Relaxed structures: Ni2Al9

In Ni2Al9, one Al atom in 36 (site 5 of 5) was replaced by Zn or Hg. All runs used one cell of 44 atoms, in which the atoms and the lattice relaxed.

Ni2Al9 (P21/c), relaxed in HSE06:
{"group": "P2_1/c", "cell": {"a": 6.157, "b": 6.25, "c": 8.626, "beta": 96.55}, "sites": [["Al", "2a", 0, 0, 0], ["Al", "4e", 0.0888, 0.7087, 0.2309], ["Al", "4e", 0.2067, 0.1137, 0.5455], ["Al", "4e", 0.3907, 0.6999, 0.4934], ["Al", "4e", 0.4015, 0.0228, 0.2677], ["Ni", "4e", 0.2658, 0.124, 0.8352]]}

Zn substituting for Al (site 5 of 5) in Ni2Al9 (P21/c), 1 in 36, relaxed in r2SCAN:
44
Lattice="6.1523 6.2284 -0.0609 6.1619 -6.238 -0.0543 -5.2691 0.0086 -8.4576" pbc="T T T"
Al 4.631 1.253 -8.504
Al -1.543 1.243 -8.404
Al 2.128 2.432 -8.158
Al 2.121 -3.818 -8.141
Ni 5.26 -0.761 -7.153
Ni -0.867 -0.771 -7.096
Al 4.362 -2.948 -6.56
Al 1.245 -1.791 -6.553
Al 4.368 3.276 -6.559
Al 1.233 4.448 -6.557
Al 3.133 0.171 -6.271
Al 6.266 1.315 -6.29
Zn -3.043 0.111 -6.159
Al 0.103 1.31 -6.223
Ni 2.224 -3.845 -5.674
Ni 2.226 2.357 -5.685
Al 5.362 -0.689 -4.678
Al -0.794 -0.701 -4.628
Al 4.187 -4.372 -4.263
Al 6.587 -3.117 -4.336
Al 2.857 -1.86 -4.33
Al 6.599 3.11 -4.318
Al 2.851 4.346 -4.327
Al 4.187 1.865 -4.24
Al 7.853 0.683 -3.986
Al 1.682 0.705 -3.893
Ni 4.819 -2.351 -2.891
Ni 4.819 3.873 -2.892
Al 6.956 -1.32 -2.364
Al 10.079 -0.167 -2.37
Al 0.8 -1.317 -2.291
Al 3.913 -0.165 -2.29
Al 5.821 -4.423 -2.031
Al 2.69 -3.273 -2.007
Al 5.813 1.798 -2.022
Al 2.687 2.947 -2.001
Ni 7.945 0.758 -1.493
Ni 1.781 0.762 -1.419
Al 4.912 -2.42 -0.419
Al 4.908 3.798 -0.415
Al 8.567 -1.253 -0.137
Al 6.157 -0.003 -0.068
Al 12.291 -0.01 -0.138
Al 2.398 -1.227 -0.026

Zn substituting for Al (site 5 of 5) in Ni2Al9 (P21/c), 1 in 36, relaxed in PBEsol:
44
Lattice="6.1601 6.2243 -0.0624 6.1674 -6.2316 -0.0555 -5.2733 0.0078 -8.491" pbc="T T T"
Al 4.634 1.254 -8.539
Al -1.549 1.242 -8.435
Al 2.119 -3.818 -8.165
Al 2.125 2.432 -8.184
Ni 5.267 -0.761 -7.187
Ni -0.868 -0.773 -7.128
Al 4.366 -2.95 -6.59
Al 1.244 -1.786 -6.573
Al 4.374 3.269 -6.589
Al 1.238 4.455 -6.574
Al 3.138 0.166 -6.293
Al 0.108 1.312 -6.257
Al 6.282 1.315 -6.326
Zn -3.04 0.115 -6.186
Ni 2.227 -3.842 -5.692
Ni 2.23 2.355 -5.705
Al -0.792 -0.697 -4.654
Al 5.373 -0.684 -4.704
Al 6.593 -3.112 -4.357
Al 4.189 -4.372 -4.284
Al 2.863 -1.856 -4.346
Al 4.189 1.862 -4.259
Al 6.606 3.108 -4.339
Al 2.859 4.348 -4.346
Al 7.858 0.68 -4
Al 1.678 0.703 -3.903
Ni 4.823 -2.348 -2.908
Ni 4.825 3.872 -2.909
Al 6.96 -1.32 -2.367
Al 10.091 -0.16 -2.383
Al 0.797 -1.32 -2.292
Al 3.918 -0.159 -2.301
Al 5.832 -4.421 -2.05
Al 2.694 -3.266 -2.011
Al 5.825 1.795 -2.041
Al 2.692 2.95 -2.006
Ni 7.954 0.76 -1.497
Ni 1.784 0.762 -1.422
Al 4.923 -2.42 -0.427
Al 4.921 3.794 -0.424
Al 8.578 -1.253 -0.138
Al 6.162 -0.001 -0.071
Al 12.305 -0.007 -0.141
Al 2.401 -1.227 -0.022

Zn substituting for Al (site 5 of 5) in Ni2Al9 (P21/c), 1 in 36, relaxed in HSE06:
44
Lattice="6.169 6.2534 -0.0462 6.1791 -6.2635 -0.0432 -5.3017 0.0064 -8.4931" pbc="T T T"
Al 4.629 1.246 -8.519
Al -1.562 1.237 -8.436
Al 2.116 2.426 -8.167
Al 2.109 -3.847 -8.15
Ni 5.261 -0.777 -7.162
Ni -0.875 -0.789 -7.124
Al 4.365 -2.985 -6.582
Al 1.236 -1.809 -6.575
Al 4.37 3.27 -6.578
Al 1.217 4.443 -6.58
Al 3.123 0.15 -6.272
Al 6.271 1.31 -6.285
Zn -3.074 0.109 -6.192
Al 0.085 1.3 -6.233
Ni 2.21 -3.858 -5.679
Ni 2.215 2.352 -5.696
Al -0.807 -0.716 -4.653
Al 5.372 -0.704 -4.689
Al 4.185 -4.381 -4.262
Al 6.592 -3.136 -4.336
Al 2.857 -1.875 -4.336
Al 6.608 3.123 -4.31
Al 2.847 4.353 -4.332
Al 4.187 1.88 -4.242
Al 7.861 0.695 -3.973
Al 1.674 0.716 -3.892
Ni 4.829 -2.352 -2.89
Ni 4.827 3.899 -2.891
Al 6.97 -1.316 -2.363
Al 10.108 -0.148 -2.367
Al 0.793 -1.31 -2.3
Al 3.926 -0.146 -2.302
Al 5.834 -4.434 -2.015
Al 2.687 -3.266 -1.995
Al 5.824 1.814 -2.009
Al 2.682 2.978 -1.99
Ni 7.962 0.77 -1.479
Ni 1.782 0.774 -1.418
Al 4.932 -2.422 -0.419
Al 4.923 3.825 -0.415
Al 8.595 -1.251 -0.121
Al 6.178 -0.005 -0.055
Al 12.336 -0.012 -0.1
Al 2.411 -1.231 -0.028

Hg substituting for Al (site 5 of 5) in Ni2Al9 (P21/c), 1 in 36, relaxed in r2SCAN:
44
Lattice="6.1551 6.2485 -0.0592 6.1962 -6.2893 -0.0657 -5.2786 0.0131 -8.4764" pbc="T T T"
Al 4.669 1.234 -8.541
Al -1.524 1.25 -8.438
Al 2.145 -3.837 -8.171
Al 2.167 2.419 -8.178
Ni 5.281 -0.783 -7.181
Ni -0.814 -0.803 -7.138
Al 4.388 -2.981 -6.589
Al 1.281 -1.793 -6.58
Al 4.388 3.254 -6.589
Al 1.124 4.328 -6.607
Al 3.167 0.167 -6.285
Al 6.264 1.311 -6.301
Hg -3.147 0.025 -6.15
Al 0.109 1.308 -6.238
Ni 2.22 -3.818 -5.68
Ni 2.233 2.343 -5.696
Al 5.406 -0.722 -4.7
Al -0.761 -0.703 -4.635
Al 4.205 -4.381 -4.268
Al 6.611 -3.171 -4.34
Al 0.441 -3.116 -4.282
Al 2.881 -1.864 -4.343
Al 2.835 4.303 -4.3
Al 4.199 1.867 -4.246
Al 1.69 0.712 -3.897
Al 7.825 0.732 -3.941
Ni 4.847 -2.365 -2.897
Ni 4.825 3.899 -2.899
Al 6.999 -1.345 -2.386
Al 10.105 -0.182 -2.4
Al 0.813 -1.319 -2.306
Al 3.937 -0.164 -2.311
Al 5.856 -4.461 -2.034
Al 2.709 -3.297 -2.028
Al 5.83 1.815 -2.024
Al 2.692 2.953 -1.981
Ni 7.97 0.749 -1.49
Ni 1.79 0.761 -1.417
Al 4.95 -2.45 -0.434
Al 4.899 3.823 -0.437
Al 2.442 -1.271 -0.091
Al 8.6 -1.272 -0.142
Al 6.185 -0.016 -0.085
Al 6.146 6.239 -0.072

Hg substituting for Al (site 5 of 5) in Ni2Al9 (P21/c), 1 in 36, relaxed in PBEsol:
44
Lattice="6.1653 6.2439 -0.0631 6.1976 -6.276 -0.066 -5.2809 0.0119 -8.5093" pbc="T T T"
Al 4.673 1.24 -8.578
Al -1.529 1.251 -8.467
Al 2.14 -3.832 -8.193
Al 2.163 2.425 -8.206
Ni -0.814 -0.802 -7.172
Ni 5.286 -0.778 -7.217
Al 4.385 -2.977 -6.619
Al 1.28 -1.784 -6.598
Al 4.391 3.256 -6.619
Al 1.136 4.344 -6.617
Al 3.17 0.165 -6.31
Al 0.115 1.308 -6.272
Al 6.282 1.317 -6.341
Hg -3.136 0.036 -6.182
Ni 2.22 -3.81 -5.695
Ni 2.237 2.344 -5.716
Al -0.761 -0.696 -4.659
Al 5.416 -0.713 -4.728
Al 6.616 -3.162 -4.36
Al 2.885 -1.856 -4.358
Al 4.204 -4.377 -4.29
Al 0.436 -3.111 -4.301
Al 4.201 1.864 -4.268
Al 2.843 4.309 -4.32
Al 7.832 0.728 -3.962
Al 1.688 0.708 -3.907
Ni 4.85 -2.359 -2.914
Ni 4.832 3.897 -2.919
Al 7 -1.341 -2.389
Al 10.115 -0.171 -2.415
Al 0.807 -1.322 -2.303
Al 3.944 -0.155 -2.322
Al 5.863 -4.459 -2.054
Al 2.713 -3.288 -2.033
Al 5.842 1.813 -2.044
Al 2.7 2.956 -1.988
Ni 7.979 0.755 -1.497
Ni 1.795 0.762 -1.421
Al 4.961 -2.448 -0.442
Al 4.918 3.82 -0.445
Al 2.448 -1.268 -0.09
Al 8.609 -1.267 -0.146
Al 6.189 -0.01 -0.089
Al 6.161 6.235 -0.071

Hg substituting for Al (site 5 of 5) in Ni2Al9 (P21/c), 1 in 36, relaxed in HSE06:
44
Lattice="6.1742 6.2735 -0.0425 6.2106 -6.3098 -0.0481 -5.3168 0.0117 -8.5095" pbc="T T T"
Al -1.553 1.247 -8.458
Al 4.658 1.231 -8.548
Al 2.122 -3.865 -8.17
Al 2.148 2.422 -8.181
Ni -0.828 -0.817 -7.16
Ni 5.275 -0.795 -7.183
Al 4.381 -3.013 -6.602
Al 1.264 -1.81 -6.594
Al 4.386 3.255 -6.601
Al 1.117 4.347 -6.617
Al 3.149 0.148 -6.279
Al 6.267 1.311 -6.294
Hg -3.166 0.023 -6.171
Al 0.089 1.299 -6.242
Ni 2.203 -3.832 -5.681
Ni 2.219 2.343 -5.703
Al -0.774 -0.718 -4.656
Al 5.413 -0.732 -4.705
Al 4.199 -4.39 -4.267
Al 6.612 -3.18 -4.334
Al 0.427 -3.131 -4.286
Al 2.876 -1.88 -4.343
Al 2.835 4.311 -4.301
Al 4.194 1.884 -4.245
Al 1.676 0.726 -3.892
Al 7.83 0.741 -3.929
Ni 4.852 -2.361 -2.891
Ni 4.834 3.925 -2.893
Al 7.008 -1.337 -2.377
Al 10.132 -0.158 -2.39
Al 0.806 -1.315 -2.31
Al 3.947 -0.143 -2.318
Al 5.864 -4.47 -2.018
Al 2.706 -3.289 -2.011
Al 5.839 1.831 -2.007
Al 2.688 2.985 -1.965
Ni 7.985 0.765 -1.472
Ni 1.791 0.774 -1.416
Al 4.967 -2.45 -0.43
Al 4.919 3.851 -0.431
Al 2.453 -1.266 -0.085
Al 8.625 -1.267 -0.12
Al 6.205 -0.014 -0.067
Al 6.172 6.264 -0.047
